Relaxed structures: Mg8Pd19AuP8

A second Au atom was put on Pd sites at different distances from the first, in Au-doped Mg2Pd5P2. All runs used one cell of 36 atoms, in which the atoms and the lattice relaxed.

Mg8Pd19AuP8 (I4/mmm), relaxed in r2SCAN:
{"group": "I4/mmm", "cell": {"a": 8.095, "c": 16.897}, "sites": [["Au", "2b", 0, 0, 0.5], ["Mg", "8f", 0.25, 0.25, 0.25], ["Mg", "8h", 0.2464, 0.2464, 0], ["P", "4e", 0, 0, 0.186], ["P", "4e", 0, 0, 0.3106], ["P", "8g", 0, 0.5, 0.1874], ["Pd", "2a", 0, 0, 0], ["Pd", "4c", 0, 0.5, 0], ["Pd", "16n", 0, 0.25, 0.3812], ["Pd", "16n", 0, 0.2505, 0.1184]]}

Mg8Pd19AuP8 (I4/mmm), relaxed in PBEsol:
{"group": "I4/mmm", "cell": {"a": 8.074, "c": 16.726}, "sites": [["Au", "2b", 0, 0, 0.5], ["Mg", "8f", 0.25, 0.25, 0.25], ["Mg", "8h", 0.2466, 0.2466, 0], ["P", "4e", 0, 0, 0.185], ["P", "4e", 0, 0, 0.3116], ["P", "8g", 0, 0.5, 0.1864], ["Pd", "2a", 0, 0, 0], ["Pd", "4c", 0, 0.5, 0], ["Pd", "16n", 0, 0.2499, 0.3813], ["Pd", "16n", 0, 0.2506, 0.1183]]}

Mg4Pd9AuP4 (Cm), close pair, relaxed in r2SCAN:
{"group": "Cm", "cell": {"a": 18.801, "b": 8.098, "c": 8.117, "beta": 115.56}, "sites": [["Au", "2a", 0.2487, 0.5, 0.7463], ["Au", "2a", 0.3632, 0.5, 0.1144], ["Mg", "4b", 0.0026, 0.2561, 0.2525], ["Mg", "4b", 0.2481, 0.2417, 0.0015], ["Mg", "4b", 0.2502, 0.2458, 0.4964], ["Mg", "4b", 0.4999, 0.2472, 0.75], ["P", "2a", 0.0604, 0.5, 0.5603], ["P", "2a", 0.0627, 0.5, 0.0627], ["P", "2a", 0.0636, 0, 0.563], ["P", "2a", 0.0646, 0, 0.0653], ["P", "2a", 0.436, 0, 0.4361], ["P", "2a", 0.4377, 0, 0.9377], ["P", "2a", 0.4394, 0.5, 0.4475], ["P", "2a", 0.4408, 0.5, 0.9337], ["Pd", "2a", 0.1306, 0.5, 0.8803], ["Pd", "2a", 0.1315, 0, 0.3819], ["Pd", "2a", 0.1316, 0, 0.8812], ["Pd", "2a", 0.1318, 0.5, 0.3816], ["Pd", "2a", 0.2487, 0.5, 0.2487], ["Pd", "2a", 0.2503, 0, 0.7497], ["Pd", "2a", 0.2504, 0, 0.2512], ["Pd", "2a", 0.3669, 0.5, 0.617], ["Pd", "2a", 0.3685, 0, 0.6193], ["Pd", "2a", 0.3689, 0, 0.1184], ["Pd", "4b", 0.1313, 0.25, 0.6311], ["Pd", "4b", 0.1317, 0.2503, 0.1318], ["Pd", "4b", 0.3688, 0.251, 0.3679], ["Pd", "4b", 0.3692, 0.2504, 0.8705]]}

Mg4Pd9AuP4 (Cm), close pair, relaxed in PBEsol:
{"group": "Cm", "cell": {"a": 18.602, "b": 8.089, "c": 8.109, "beta": 115.82}, "sites": [["Au", "2a", 0.2488, 0.5, 0.7472], ["Au", "2a", 0.3643, 0.5, 0.1153], ["Mg", "4b", 0.0023, 0.2555, 0.2522], ["Mg", "4b", 0.2482, 0.2422, 0.0014], ["Mg", "4b", 0.2502, 0.246, 0.4967], ["Mg", "4b", 0.5, 0.2472, 0.7501], ["P", "2a", 0.0615, 0.5, 0.5614], ["P", "2a", 0.0638, 0.5, 0.0638], ["P", "2a", 0.0647, 0, 0.5641], ["P", "2a", 0.0658, 0, 0.0666], ["P", "2a", 0.4347, 0, 0.4349], ["P", "2a", 0.4364, 0, 0.9363], ["P", "2a", 0.4382, 0.5, 0.4463], ["P", "2a", 0.4397, 0.5, 0.9324], ["Pd", "2a", 0.1308, 0.5, 0.8805], ["Pd", "2a", 0.1315, 0, 0.8811], ["Pd", "2a", 0.1317, 0, 0.3822], ["Pd", "2a", 0.1319, 0.5, 0.3817], ["Pd", "2a", 0.2488, 0.5, 0.2485], ["Pd", "2a", 0.2503, 0, 0.7498], ["Pd", "2a", 0.2504, 0, 0.251], ["Pd", "2a", 0.3666, 0.5, 0.6168], ["Pd", "2a", 0.3684, 0, 0.6191], ["Pd", "2a", 0.3687, 0, 0.1182], ["Pd", "4b", 0.1313, 0.2501, 0.6312], ["Pd", "4b", 0.1318, 0.2505, 0.1319], ["Pd", "4b", 0.3687, 0.2511, 0.3679], ["Pd", "4b", 0.3691, 0.2505, 0.8701]]}

Mg4Pd9AuP4 (Cmmm), middle pair, relaxed in r2SCAN:
{"group": "Cmmm", "cell": {"a": 8.089, "b": 16.992, "c": 4.048}, "sites": [["Au", "2c", 0, 0.5, 0.5], ["Mg", "4e", 0.25, 0.25, 0], ["Mg", "4g", 0.2425, 0, 0], ["P", "4j", 0, 0.1862, 0.5], ["P", "4j", 0, 0.3101, 0.5], ["Pd", "2d", 0, 0, 0.5], ["Pd", "4i", 0, 0.1183, 0], ["Pd", "4i", 0, 0.3806, 0], ["Pd", "8q", 0.2493, 0.3815, 0.5]]}

Mg4Pd9AuP4 (Cmmm), middle pair, relaxed in PBEsol:
{"group": "Cmmm", "cell": {"a": 8.076, "b": 16.798, "c": 4.039}, "sites": [["Au", "2c", 0, 0.5, 0.5], ["Mg", "4e", 0.25, 0.25, 0], ["Mg", "4g", 0.243, 0, 0], ["P", "4j", 0, 0.1853, 0.5], ["P", "4j", 0, 0.3112, 0.5], ["Pd", "2d", 0, 0, 0.5], ["Pd", "4i", 0, 0.1182, 0], ["Pd", "4i", 0, 0.3809, 0], ["Pd", "8q", 0.2493, 0.3815, 0.5]]}

Mg4Pd9AuP4 (Cm), far pair, relaxed in r2SCAN:
{"group": "Cm", "cell": {"a": 18.802, "b": 8.099, "c": 8.111, "beta": 115.53}, "sites": [["Au", "2a", 0.2505, 0, 0.7512], ["Au", "2a", 0.362, 0.5, 0.6124], ["Mg", "4b", 0.0027, 0.2563, 0.7528], ["Mg", "4b", 0.2477, 0.2481, 0.4937], ["Mg", "4b", 0.2502, 0.2532, 0.0039], ["Mg", "4b", 0.4999, 0.2474, 0.25], ["P", "2a", 0.0612, 0, 0.5621], ["P", "2a", 0.0627, 0.5, 0.5629], ["P", "2a", 0.0633, 0, 0.0629], ["P", "2a", 0.0641, 0.5, 0.0641], ["P", "2a", 0.4376, 0.5, 0.4306], ["P", "2a", 0.4376, 0, 0.4374], ["P", "2a", 0.4391, 0.5, 0.946], ["P", "2a", 0.4397, 0, 0.9397], ["Pd", "2a", 0.1311, 0, 0.8811], ["Pd", "2a", 0.1311, 0.5, 0.3818], ["Pd", "2a", 0.1313, 0, 0.3814], ["Pd", "2a", 0.1325, 0.5, 0.882], ["Pd", "2a", 0.2488, 0.5, 0.2486], ["Pd", "2a", 0.2488, 0.5, 0.7491], ["Pd", "2a", 0.2504, 0, 0.2496], ["Pd", "2a", 0.3666, 0.5, 0.116], ["Pd", "2a", 0.3689, 0, 0.1188], ["Pd", "2a", 0.3694, 0, 0.6194], ["Pd", "4b", 0.1313, 0.2498, 0.6316], ["Pd", "4b", 0.1317, 0.2493, 0.1314], ["Pd", "4b", 0.3688, 0.2499, 0.3698], ["Pd", "4b", 0.3694, 0.2504, 0.8683]]}

Mg4Pd9AuP4 (Cm), far pair, relaxed in PBEsol:
{"group": "Cm", "cell": {"a": 18.605, "b": 8.09, "c": 8.102, "beta": 115.79}, "sites": [["Au", "2a", 0.1371, 0.5, 0.3866], ["Au", "2a", 0.2496, 0, 0.249], ["Mg", "4b", 0.2498, 0.2527, 0.9964], ["Mg", "4b", 0.2521, 0.2481, 0.5058], ["Mg", "4b", 0.4977, 0.2556, 0.2476], ["Mg", "4b", 0.5, 0.2526, 0.7499], ["P", "2a", 0.0615, 0, 0.0615], ["P", "2a", 0.0621, 0.5, 0.0551], ["P", "2a", 0.0636, 0, 0.5638], ["P", "2a", 0.0636, 0.5, 0.5707], ["P", "2a", 0.4347, 0.5, 0.9348], ["P", "2a", 0.4355, 0, 0.936], ["P", "2a", 0.4362, 0.5, 0.436], ["P", "2a", 0.4377, 0, 0.4367], ["Pd", "2a", 0.1308, 0, 0.3807], ["Pd", "2a", 0.1312, 0, 0.8814], ["Pd", "2a", 0.1337, 0.5, 0.8843], ["Pd", "2a", 0.2497, 0, 0.7503], ["Pd", "2a", 0.2511, 0.5, 0.7509], ["Pd", "2a", 0.2511, 0.5, 0.2512], ["Pd", "2a", 0.3674, 0.5, 0.118], ["Pd", "2a", 0.3686, 0.5, 0.618], ["Pd", "2a", 0.3687, 0, 0.1187], ["Pd", "2a", 0.3689, 0, 0.6186], ["Pd", "4b", 0.1308, 0.2504, 0.1316], ["Pd", "4b", 0.1313, 0.2498, 0.6306], ["Pd", "4b", 0.3683, 0.2493, 0.8686], ["Pd", "4b", 0.3687, 0.2498, 0.3683]]}
